Relaxed structures: P6/mmm YGa2(10-11) on Pnma SrSnO3(001)

4 cells of YGa2(10-11) on 2 of SrSnO3(001), with [11-2-3] along [100]; the film is strained by +3.8% and −2.3% in the plane and −0.4% along its normal. The learned potential PET-MAD placed the film on the substrate, for up to three pairs of terminations. DFT then relaxed up to 6 Å on each side of the interface, with the rest of the substrate held and the rest of the film rigid, and the same atoms of each slab alone.

The interface (40 Ga, 84 O, 28 Sn, 28 Sr and 20 Y atoms), relaxed in r2SCAN+rVV10:
200
Lattice="5.7189 0 0 0 16.1619 0 0 0 46.08" pbc="T T F"
O 1.72 4.113 6.932
O 1.72 8.008 6.933
O 1.72 12.194 6.932
O 1.72 16.088 6.933
O 5.391 2.02 7.509
O 5.391 10.101 7.509
Sr 2.829 2.022 7.649
Sr 2.829 10.103 7.649
Sr 2.865 6.062 7.852
Sr 2.865 14.143 7.852
Sn 0.104 0.051 8.017
Sn 0.104 3.989 8.016
Sn 0.104 8.132 8.017
Sn 0.104 12.07 8.016
O 5.427 6.061 8.108
O 5.427 14.142 8.108
O 4.044 0.218 9.07
O 4.045 3.822 9.071
O 4.044 8.299 9.07
O 4.045 11.903 9.071
O 1.123 0.256 9.739
O 1.123 3.783 9.738
O 1.123 8.337 9.739
O 1.123 11.864 9.738
O 2.738 6.06 10.384
O 2.738 14.141 10.384
Sn 2.858 -0.001 10.778
Sr 5.521 2.021 10.832
Sn 2.857 4.04 10.778
Sr 0.133 6.061 10.829
Sn 2.858 8.08 10.778
Sr 5.521 10.101 10.832
Sn 2.857 12.121 10.778
Sr 0.133 14.142 10.829
O 2.976 2.02 11.166
O 2.976 10.101 11.166
O 4.475 4.323 12.036
O 4.475 7.799 12.036
O 4.475 12.404 12.036
O 4.475 15.88 12.036
O 1.615 4.323 12.411
O 1.615 7.799 12.411
O 1.615 12.404 12.411
O 1.615 15.88 12.411
O 0.071 2.02 13.273
O 0.071 10.101 13.273
Sr 3.007 6.061 13.624
Sr 3.007 14.142 13.624
Sn 0 0 13.653
Sr 2.712 2.02 13.682
Sn 0 4.04 13.653
Sn 0 8.081 13.653
Sr 2.712 10.101 13.682
Sn 0 12.121 13.653
O 5.648 6.061 14.034
O 5.648 14.142 14.034
O 4.103 0.282 14.895
O 4.103 3.758 14.895
O 4.103 8.363 14.895
O 4.103 11.839 14.895
O 1.244 0.282 15.27
O 1.244 3.758 15.27
O 1.244 8.363 15.27
O 1.244 11.839 15.27
O 2.789 6.061 16.132
O 2.789 14.142 16.132
Sn 2.859 0 16.512
Sr 5.571 2.02 16.483
Sn 2.859 4.04 16.512
Sr 0.148 6.061 16.541
Sn 2.859 8.081 16.512
Sr 5.571 10.101 16.483
Sn 2.859 12.121 16.512
Sr 0.148 14.142 16.541
O 2.93 2.02 16.893
O 2.93 10.101 16.893
O 4.475 4.323 17.754
O 4.475 7.799 17.754
O 4.475 12.404 17.754
O 4.475 15.88 17.754
O 1.615 4.323 18.129
O 1.615 7.799 18.129
O 1.615 12.404 18.129
O 1.615 15.88 18.129
O 0.071 2.02 18.991
O 0.071 10.101 18.991
Sr 3.007 6.061 19.342
Sr 3.007 14.142 19.342
Sn 0 0 19.371
Sr 2.712 2.02 19.401
Sn 0 4.04 19.371
Sn 0 8.081 19.371
Sr 2.712 10.101 19.401
Sn 0 12.121 19.371
O 5.648 6.061 19.752
O 5.648 14.142 19.752
O 4.103 0.282 20.614
O 4.103 3.758 20.614
O 4.103 8.363 20.614
O 4.103 11.839 20.614
O 1.257 11.847 20.947
O 1.241 0.293 20.998
O 1.238 3.767 21.004
O 1.233 8.352 20.973
O 2.824 14.158 21.838
O 2.804 6.046 21.856
Sr 5.553 10.151 22.108
Sn 2.894 4.029 22.22
Sr 0.153 6.056 22.241
Sn 2.834 8.065 22.201
Sn 2.825 12.142 22.221
Sn 2.865 16.152 22.237
Sr 5.629 2.007 22.267
Sr 0.082 14.165 22.269
O 2.94 10.095 22.524
O 2.933 2.017 22.599
O 4.54 4.321 23.539
O 4.383 12.503 23.514
O 4.346 7.692 23.57
O 4.413 16.032 23.631
O 1.685 4.3 23.834
O 1.509 7.799 23.776
O 1.458 12.379 23.752
O 1.544 15.788 23.802
O 5.658 10.112 24.514
O 0.251 2.033 24.86
Sr 2.53 9.997 24.89
Sr 3.032 6.021 24.95
Sr 2.79 13.95 25.03
Sr 2.897 1.917 25.052
Sn 5.632 8.145 25.108
Sn 0.123 4.07 25.16
Sn 5.483 12.049 25.206
Sn 0.064 16.15 25.236
O 0.291 6.019 25.694
O 5.111 14.274 25.806
O 3.571 11.717 26.137
O 4.12 3.664 26.363
O 2.64 8.029 26.536
O 4.364 0.623 26.732
Ga 1.681 16.107 27.575
Y 5.328 2.388 27.728
Ga 2.424 4.08 27.659
Y 1.157 6.883 27.719
Ga 0.472 12.046 27.701
Ga 4.032 8.173 27.83
Y 4.619 14.913 27.988
Y 3.287 11.183 28.15
Ga 1.767 13.891 28.538
Ga 0.166 9.82 28.605
Ga 2.414 1.889 28.937
Ga 3.884 5.852 28.86
Ga 0.236 4.987 30.008
Ga 1.865 9.033 30.123
Ga 4.417 1.021 30.283
Ga 3.171 13.197 30.364
Y 0.266 12.079 30.738
Y 4.651 8.048 30.787
Y 1.624 15.951 30.788
Y 3.183 3.878 30.877
Ga 0.321 2.717 31.054
Ga 1.72 6.717 31.073
Ga 3.039 10.894 31.28
Ga 4.5 14.958 31.28
Ga 1.742 2.163 33.007
Ga 3.172 6.203 33.007
Ga 4.602 10.244 33.007
Ga 0.313 14.284 33.007
Y 4.603 1.016 33.448
Y 0.313 5.057 33.448
Y 1.743 9.097 33.448
Y 3.173 13.138 33.448
Ga 3.174 3.911 33.891
Ga 4.604 7.951 33.891
Ga 0.315 11.992 33.891
Ga 1.745 16.032 33.891
Ga 4.684 3.282 35.672
Ga 0.395 7.323 35.672
Ga 1.825 11.363 35.672
Ga 3.255 15.404 35.672
Y 1.807 2.144 36.094
Y 3.237 6.185 36.094
Y 4.667 10.225 36.094
Y 0.378 14.266 36.094
Ga 4.729 0.976 36.598
Ga 0.439 5.016 36.598
Ga 1.869 9.057 36.598
Ga 3.299 13.097 36.598
Ga 0.529 0.332 38.481
Ga 1.959 4.372 38.481
Ga 3.388 8.412 38.481
Ga 4.818 12.453 38.481
Y 4.828 3.255 38.761
Y 0.539 7.295 38.761
Y 1.969 11.336 38.761
Y 3.398 15.377 38.761
Ga 2.268 1.957 39.174
Ga 3.698 5.998 39.174
Ga 5.128 10.038 39.174
Ga 0.839 14.079 39.174

The strained slab of P6/mmm YGa2(10-11) alone (40 Ga and 20 Y atoms), relaxed in r2SCAN+rVV10:
60
Lattice="5.7189 0 0 0 16.1619 0 0 0 25.6" pbc="T T F"
Ga 1.416 0.016 7.065
Ga 2.846 4.056 7.065
Ga 4.276 8.096 7.065
Ga 5.704 12.138 7.065
Y 0.251 2.773 7.438
Y 1.68 6.814 7.438
Y 3.11 10.854 7.438
Y 4.54 14.895 7.438
Ga 3.134 1.651 7.716
Ga 4.564 5.691 7.715
Ga 0.274 9.732 7.716
Ga 1.703 13.773 7.718
Ga 4.632 1.014 9.602
Ga 0.341 5.055 9.603
Ga 1.772 9.095 9.603
Ga 3.204 13.134 9.601
Y 3.212 3.906 10.132
Y 4.642 7.947 10.133
Y 0.354 11.987 10.133
Y 1.783 16.028 10.133
Ga 0.278 2.793 10.587
Ga 1.708 6.833 10.586
Ga 3.137 10.873 10.587
Ga 4.566 14.914 10.588
Ga 1.791 2.167 12.357
Ga 3.221 6.207 12.357
Ga 4.651 10.248 12.357
Ga 0.361 14.288 12.357
Y 4.651 1.02 12.798
Y 0.362 5.061 12.798
Y 1.792 9.101 12.798
Y 3.221 13.142 12.798
Ga 3.223 3.915 13.241
Ga 4.653 7.955 13.241
Ga 0.363 11.996 13.241
Ga 1.793 16.036 13.241
Ga 4.733 3.287 15.022
Ga 0.444 7.327 15.022
Ga 1.874 11.367 15.022
Ga 3.303 15.408 15.022
Y 1.856 2.148 15.444
Y 3.286 6.189 15.444
Y 4.715 10.229 15.444
Y 0.426 14.27 15.444
Ga 4.777 0.98 15.948
Ga 0.488 5.021 15.948
Ga 1.918 9.061 15.948
Ga 3.347 13.101 15.948
Ga 0.578 0.336 17.831
Ga 2.007 4.376 17.831
Ga 3.437 8.417 17.831
Ga 4.867 12.457 17.831
Y 4.877 3.259 18.111
Y 0.588 7.3 18.111
Y 2.017 11.34 18.111
Y 3.447 15.381 18.111
Ga 2.317 1.962 18.524
Ga 3.747 6.002 18.524
Ga 5.176 10.043 18.524
Ga 0.887 14.083 18.524

The interface (40 Ga, 84 O, 28 Sn, 28 Sr and 20 Y atoms), relaxed in r2SCAN+rVV10:
200
Lattice="5.7189 0 0 0 16.1619 0 0 0 46.08" pbc="T T F"
O 3.877 4.15 6.786
O 3.877 12.231 6.786
O 1.741 7.946 6.888
O 1.741 16.027 6.888
O 0.167 2.074 7.551
O 0.167 10.155 7.551
Sr 2.769 2.086 7.684
Sr 2.769 10.167 7.684
Sr 2.857 6.077 7.879
Sr 2.857 14.158 7.879
Sn 0.165 0.056 8.015
Sn 5.439 4.011 7.976
Sn 0.165 8.137 8.015
Sn 5.439 12.092 7.976
O 5.6 6.061 8.222
O 5.6 14.142 8.222
O 4.072 0.272 8.996
O 4.072 8.353 8.996
O 1.373 3.887 9.286
O 1.373 11.968 9.286
O 4.222 3.526 9.461
O 4.222 11.607 9.461
O 1.148 0.187 9.758
O 1.148 8.268 9.758
O 2.856 6.059 10.406
O 2.856 14.14 10.406
Sn 2.881 0.006 10.79
Sr 5.653 2.052 10.823
Sn 2.849 4.03 10.804
Sr 0.142 6.07 10.832
Sn 2.881 8.087 10.79
Sr 5.653 10.133 10.823
Sn 2.849 12.111 10.804
Sr 0.142 14.151 10.832
O 2.812 2.007 11.215
O 2.812 10.088 11.215
O 4.475 4.323 12.05
O 4.475 7.799 12.05
O 4.475 12.404 12.05
O 4.475 15.88 12.05
O 1.615 4.323 12.425
O 1.615 7.799 12.425
O 1.615 12.404 12.425
O 1.615 15.88 12.425
O 0.071 2.02 13.286
O 0.071 10.101 13.286
Sr 3.007 6.061 13.638
Sr 3.007 14.142 13.638
Sn 0 0 13.667
Sr 2.712 2.02 13.696
Sn 0 4.04 13.667
Sn 0 8.081 13.667
Sr 2.712 10.101 13.696
Sn 0 12.121 13.667
O 5.648 6.061 14.047
O 5.648 14.142 14.047
O 4.103 0.282 14.909
O 4.103 3.758 14.909
O 4.103 8.363 14.909
O 4.103 11.839 14.909
O 1.244 0.282 15.284
O 1.244 3.758 15.284
O 1.244 8.363 15.284
O 1.244 11.839 15.284
O 2.789 6.061 16.145
O 2.789 14.142 16.145
Sn 2.859 0 16.526
Sr 5.571 2.02 16.497
Sn 2.859 4.04 16.526
Sn 2.859 8.081 16.526
Sr 5.571 10.101 16.497
Sn 2.859 12.121 16.526
Sr 0.148 6.061 16.555
Sr 0.148 14.142 16.555
O 2.93 2.02 16.906
O 2.93 10.101 16.906
O 4.475 4.323 17.768
O 4.475 7.799 17.768
O 4.475 12.404 17.768
O 4.475 15.88 17.768
O 1.615 4.323 18.143
O 1.615 7.799 18.143
O 1.615 12.404 18.143
O 1.615 15.88 18.143
O 0.071 2.02 19.004
O 0.071 10.101 19.004
Sn 0 0 19.385
Sr 2.712 2.02 19.414
Sn 0 4.04 19.385
Sr 3.007 6.061 19.356
Sn 0 8.081 19.385
Sr 2.712 10.101 19.414
Sn 0 12.121 19.385
Sr 3.007 14.142 19.356
O 5.648 6.061 19.765
O 5.648 14.142 19.765
O 4.103 0.282 20.627
O 4.103 3.758 20.627
O 4.103 8.363 20.627
O 4.103 11.839 20.627
O 1.274 3.741 20.926
O 1.243 0.251 21.012
O 1.246 8.373 20.963
O 1.222 11.886 21.051
O 2.814 14.144 21.849
O 2.866 6.08 21.95
Sr 5.552 10.062 22.131
Sn 2.829 4.009 22.208
Sn 2.818 8.111 22.2
Sn 2.886 12.168 22.246
Sr 0.163 14.245 22.228
Sr 5.639 2.058 22.271
Sn 2.889 16.15 22.269
Sr 0 6.005 22.377
O 2.915 10.155 22.527
O 2.892 1.98 22.57
O 4.5 12.546 23.514
O 1.409 4.317 23.617
O 4.299 7.96 23.601
O 4.542 15.885 23.573
O 4.284 4.104 23.651
O 1.499 8.007 23.791
O 1.611 15.745 23.841
O 1.78 12.359 24.032
O 5.436 10.155 24.589
O 0.369 2.043 24.714
Sr 2.914 6.085 24.793
Sr 2.885 9.957 24.935
Sr 2.91 2.277 25.014
O 5.565 6.059 25.004
Sn 0.08 12.018 25.013
Sr 3.12 14.322 25.141
Sn 5.696 8.059 25.186
Sn 0.102 0.12 25.255
Sn 0.143 4.07 25.277
O 5.485 13.687 26.013
O 3.938 0.383 26.197
O 2.072 4.33 26.224
O 2.431 8.059 26.622
O 1.061 11.234 26.849
Ga 2.766 11.917 27.602
Ga 3.991 7.893 27.703
Ga 5.04 3.587 27.801
Ga 1.03 15.873 27.769
Y 1.107 9.184 28.046
Y 5.53 12.928 28.111
Y 2.338 4.725 28.229
Y 3.925 0.788 28.254
Ga 1.008 1.978 28.707
Ga 2.452 14.093 28.704
Ga 5.093 5.919 28.772
Ga 3.809 10.091 28.858
Ga 1.117 6.727 30.285
Ga 5.469 10.761 30.435
Ga 3.98 14.722 30.444
Ga 2.44 2.587 30.556
Y 5.327 3.733 30.897
Y 3.947 7.809 30.937
Y 2.549 11.883 30.945
Y 1.076 15.881 30.897
Ga 3.921 0.848 31.395
Ga 2.424 4.922 31.409
Ga 1.03 8.929 31.393
Ga 5.362 12.989 31.407
Ga 5.405 1.474 33.186
Ga 3.975 5.515 33.186
Ga 2.546 9.555 33.186
Ga 1.116 13.595 33.186
Y 2.546 2.62 33.626
Y 1.117 6.661 33.626
Y 5.406 10.701 33.626
Y 3.976 14.742 33.626
Ga 5.407 3.767 34.069
Ga 3.978 7.807 34.069
Ga 2.548 11.848 34.069
Ga 1.118 15.888 34.069
Ga 2.628 0.354 35.85
Ga 1.198 4.395 35.85
Ga 5.488 8.435 35.85
Ga 4.058 12.476 35.85
Y 5.47 1.493 36.272
Y 4.04 5.533 36.272
Y 2.611 9.574 36.272
Y 1.181 13.614 36.272
Ga 2.672 2.661 36.776
Ga 1.242 6.702 36.776
Ga 5.532 10.742 36.776
Ga 4.102 14.782 36.776
Ga 4.192 3.305 38.659
Ga 2.762 7.346 38.659
Ga 1.332 11.386 38.659
Ga 5.621 15.427 38.659
Y 2.772 0.382 38.939
Y 1.342 4.422 38.939
Y 5.631 8.463 38.939
Y 4.202 12.503 38.939
Ga 0.212 1.68 39.352
Ga 4.501 5.72 39.352
Ga 3.071 9.761 39.352
Ga 1.642 13.801 39.352
